Relaxed crystal structures

Y3Te4 (R-3m), relaxed in vdW-DF-cx:
{"group": "R-3m", "cell": {"a": 4.285, "c": 41.821}, "sites": [["Y", "3a", 0, 0, 0], ["Y", "6c", 0, 0, 0.4232], ["Te", "6c", 0, 0, 0.29], ["Te", "6c", 0, 0, 0.1291]]}

Ag2Te5 (R-3m), relaxed in vdW-DF-cx:
{"group": "R-3m", "cell": {"a": 4.19, "c": 36.851}, "sites": [["Te", "3a", 0, 0, 0], ["Ag", "6c", 0, 0, 0.4311], ["Te", "6c", 0, 0, 0.2782], ["Te", "6c", 0, 0, 0.1369]]}

Sb3Te4 (R-3m), relaxed in vdW-DF-cx:
{"group": "R-3m", "cell": {"a": 4.457, "c": 38.249}, "sites": [["Sb", "3a", 0, 0, 0], ["Sb", "6c", 0, 0, 0.4281], ["Te", "6c", 0, 0, 0.288], ["Te", "6c", 0, 0, 0.1368]]}

Sb2Te5 (R-3m), relaxed in vdW-DF-cx:
{"group": "R-3m", "cell": {"a": 4.13, "c": 43.31}, "sites": [["Te", "3a", 0, 0, 0], ["Sb", "6c", 0, 0, 0.2858], ["Te", "6c", 0, 0, 0.4255], ["Te", "6c", 0, 0, 0.1432]]}

BiSb2Te4 (R-3m), relaxed in vdW-DF-cx:
{"group": "R-3m", "cell": {"a": 4.185, "c": 43.627}, "sites": [["Bi", "3a", 0, 0, 0], ["Sb", "6c", 0, 0, 0.4295], ["Te", "6c", 0, 0, 0.2858], ["Te", "6c", 0, 0, 0.1376]]}

In4Te3 (R-3m), relaxed in vdW-DF-cx:
{"group": "R-3m", "cell": {"a": 4.339, "c": 38.429}, "sites": [["Te", "3a", 0, 0, 0], ["In", "6c", 0, 0, 0.2863], ["Te", "6c", 0, 0, 0.43], ["In", "6c", 0, 0, 0.1422]]}

In2Sn2Te3 (R-3m), relaxed in vdW-DF-cx:
{"group": "R-3m", "cell": {"a": 4.508, "c": 37.197}, "sites": [["Te", "3a", 0, 0, 0], ["Sn", "6c", 0, 0, 0.2855], ["Te", "6c", 0, 0, 0.4297], ["In", "6c", 0, 0, 0.1424]]}

Sn4Te3 (R-3m), relaxed in rev-vdW-DF2:
{"group": "R-3m", "cell": {"a": 4.379, "c": 39.463}, "sites": [["Te", "3a", 0, 0, 0], ["Sn", "6c", 0, 0, 0.2852], ["Te", "6c", 0, 0, 0.4287], ["Sn", "6c", 0, 0, 0.1455]]}

In2Sn2Te3 (R-3m), relaxed in vdW-DF-cx:
{"group": "R-3m", "cell": {"a": 4.384, "c": 38.808}, "sites": [["Te", "3a", 0, 0, 0], ["In", "6c", 0, 0, 0.2873], ["Te", "6c", 0, 0, 0.4322], ["Sn", "6c", 0, 0, 0.1415]]}

In2Ga2Te3 (R-3m), relaxed in rev-vdW-DF2:
{"group": "R-3m", "cell": {"a": 4.32, "c": 36.677}, "sites": [["Te", "3a", 0, 0, 0], ["In", "6c", 0, 0, 0.2831], ["Te", "6c", 0, 0, 0.4356], ["Ga", "6c", 0, 0, 0.1468]]}

YBi2Te4 (R-3m), relaxed in rev-vdW-DF2:
{"group": "R-3m", "cell": {"a": 4.45, "c": 42.25}, "sites": [["Y", "3a", 0, 0, 0], ["Bi", "6c", 0, 0, 0.4294], ["Te", "6c", 0, 0, 0.2918], ["Te", "6c", 0, 0, 0.1342]]}

Sn2Te5 (R-3m), relaxed in vdW-DF-cx:
{"group": "R-3m", "cell": {"a": 4.331, "c": 40.855}, "sites": [["Te", "3a", 0, 0, 0], ["Sn", "6c", 0, 0, 0.4285], ["Te", "6c", 0, 0, 0.2883], ["Te", "6c", 0, 0, 0.135]]}

As3Te4 (R-3m), relaxed in vdW-DF-cx:
{"group": "R-3m", "cell": {"a": 4.183, "c": 36.746}, "sites": [["As", "3a", 0, 0, 0], ["As", "6c", 0, 0, 0.4267], ["Te", "6c", 0, 0, 0.2884], ["Te", "6c", 0, 0, 0.1351]]}
